Relaxed surfaces of Tm5Ca2S8 (I4/mmm)

Miller indices refer to the conventional cell with roughly a = 7.8 Å, c = 11.0 Å. A slab's termination, or an adsorbate's site, needn't be the most stable one. Unless it was free, the lattice is the bulk crystal's, which may come from another functional.

A (110) slab (4 Ca, 16 S and 10 Tm atoms), relaxed in r2SCAN with the first 15 atoms held:
30
Lattice="7.7284 0 0 0.0406 7.7283 0 0 0 23.5665" pbc="T T F"
Tm 3.864 0 10.437
S 5.802 1.936 10.437
S 1.976 1.966 10.437
Tm 0.02 3.864 10.437
Tm 3.885 3.864 10.437
S 1.967 5.792 10.437
S 5.793 5.763 10.437
S 3.885 3.864 13.129
S 0 0 13.225
S 3.864 0 13.177
Ca 1.942 1.932 13.177
Tm 5.806 1.932 13.177
S 0.02 3.864 13.177
Tm 1.963 5.796 13.177
Ca 5.827 5.796 13.177
S 0 0 7.295
S 3.885 3.864 7.634
S 3.864 0 7.653
Ca 1.915 1.905 7.72
S 0.02 3.864 7.653
Ca 5.854 5.823 7.72
Tm 5.836 1.902 7.894
Tm 1.933 5.826 7.894
Tm 0 0 15.793
Tm 3.864 0 15.763
Tm 0.02 3.864 15.763
S 5.846 1.892 15.932
S 1.923 5.836 15.932
S 1.871 1.861 16.05
S 5.898 5.867 16.05

A (001) slab (4 Ca, 16 S and 10 Tm atoms), relaxed in r2SCAN with the first 15 atoms held:
30
Lattice="7.7487 0 0 0 7.7487 0 0 0 23.4813" pbc="T T F"
S 0 0 10.37
S 3.874 0 10.375
Tm 1.937 1.937 10.375
Tm 5.812 1.937 10.375
S 0 3.874 10.375
S 3.874 3.874 10.381
Tm 1.937 5.812 10.375
Tm 5.812 5.812 10.375
Ca 3.874 0 13.1
S 1.971 1.971 13.1
S 5.778 1.971 13.1
Ca 0 3.874 13.1
Tm 3.874 3.874 13.1
S 1.971 5.778 13.1
S 5.778 5.778 13.1
Ca 3.874 0 7.572
Ca 0 3.874 7.572
S 1.863 1.863 7.682
S 5.886 1.863 7.682
S 1.863 5.886 7.682
S 5.886 5.886 7.682
Tm 0 0 7.783
Tm 1.943 1.943 15.658
Tm 5.806 1.943 15.658
Tm 1.943 5.806 15.658
Tm 5.806 5.806 15.658
S 3.874 3.874 15.936
S 3.874 0 15.971
S 0 3.874 15.971
S 0 0 16.118
